Relaxed crystal structures

LaTaO4 (Cmcm), relaxed in PBE:
{"group": "Cmcm", "cell": {"a": 3.988, "b": 15.584, "c": 5.646}, "sites": [["La", "4c", 0, 0.3128, 0.25], ["Ta", "4c", 0, 0.0865, 0.25], ["O", "4a", 0, 0, 0], ["O", "4c", 0, 0.5946, 0.25], ["O", "8f", 0, 0.183, 0.0069]]}

TaSbO4 (Cmcm), relaxed in PBE:
{"group": "Cmcm", "cell": {"a": 3.921, "b": 15.55, "c": 5.627}, "sites": [["Sb", "4c", 0, 0.2969, 0.25], ["Ta", "4c", 0, 0.0835, 0.25], ["O", "4a", 0, 0, 0], ["O", "4c", 0, 0.5955, 0.25], ["O", "8f", 0, 0.1906, 0.0149]]}

ScTa2B2O (Cmmm), relaxed in PBE:
{"group": "Cmmm", "cell": {"a": 3.146, "b": 13.694, "c": 3.222}, "sites": [["Sc", "2a", 0, 0, 0], ["Ta", "4j", 0, 0.3426, 0.5], ["B", "4i", 0, 0.2143, 0], ["O", "2c", 0.5, 0, 0.5]]}

ScTi2B2O (Cmmm), relaxed in PBE:
{"group": "Cmmm", "cell": {"a": 3.081, "b": 12.98, "c": 3.264}, "sites": [["Sc", "2a", 0, 0, 0], ["Ti", "4j", 0, 0.341, 0.5], ["B", "4i", 0, 0.2114, 0], ["O", "2c", 0.5, 0, 0.5]]}

ScV2B2O (Cmmm), relaxed in PBE:
{"group": "Cmmm", "cell": {"a": 3.057, "b": 12.575, "c": 3.108}, "sites": [["Sc", "2a", 0, 0, 0], ["V", "4j", 0, 0.3371, 0.5], ["B", "4i", 0, 0.2091, 0], ["O", "2c", 0.5, 0, 0.5]]}

Ti3B2O (Cmmm), relaxed in PBE:
{"group": "Cmmm", "cell": {"a": 3.028, "b": 12.785, "c": 3.21}, "sites": [["Ti", "2a", 0, 0, 0], ["Ti", "4j", 0, 0.344, 0.5], ["B", "4i", 0, 0.2111, 0], ["O", "2c", 0.5, 0, 0.5]]}

ZrTi2B2O (Cmmm), relaxed in PBE:
{"group": "Cmmm", "cell": {"a": 3.102, "b": 13.009, "c": 3.298}, "sites": [["Zr", "2a", 0, 0, 0], ["Ti", "4j", 0, 0.3407, 0.5], ["B", "4i", 0, 0.2116, 0], ["O", "2c", 0.5, 0, 0.5]]}

ScHf2B2O (Cmmm), relaxed in PBE:
{"group": "Cmmm", "cell": {"a": 3.192, "b": 13.908, "c": 3.406}, "sites": [["Sc", "2a", 0, 0, 0], ["Hf", "4j", 0, 0.3445, 0.5], ["B", "4i", 0, 0.2147, 0], ["O", "2c", 0.5, 0, 0.5]]}

Ti3BeBO (Cmcm), relaxed in PBE:
{"group": "Cmcm", "cell": {"a": 3.148, "b": 12.977, "c": 6.46}, "sites": [["O", "4a", 0, 0, 0], ["Ti", "4c", 0, 0.5021, 0.25], ["Be", "4c", 0, 0.2955, 0.25], ["B", "4c", 0, 0.7067, 0.25], ["Ti", "8f", 0, 0.1538, 0.0077]]}

MgTi2B2O (Cmmm), relaxed in PBE:
{"group": "Cmmm", "cell": {"a": 3.053, "b": 12.909, "c": 3.273}, "sites": [["Mg", "2a", 0, 0, 0], ["Ti", "4j", 0, 0.3398, 0.5], ["B", "4i", 0, 0.2126, 0], ["O", "2c", 0.5, 0, 0.5]]}

LuTi2B2O (Cmmm), relaxed in PBE:
{"group": "Cmmm", "cell": {"a": 3.141, "b": 13.136, "c": 3.336}, "sites": [["Lu", "2a", 0, 0, 0], ["Ti", "4j", 0, 0.3379, 0.5], ["B", "4i", 0, 0.2114, 0], ["O", "2c", 0.5, 0, 0.5]]}

NdTaO4 (Cmcm), relaxed in PBE:
{"group": "Cmcm", "cell": {"a": 3.952, "b": 15.714, "c": 5.61}, "sites": [["Nd", "4c", 0, 0.3057, 0.25], ["Ta", "4c", 0, 0.0856, 0.25], ["O", "4a", 0, 0, 0], ["O", "4c", 0, 0.5959, 0.25], ["O", "8f", 0, 0.1828, 0.0049]]}
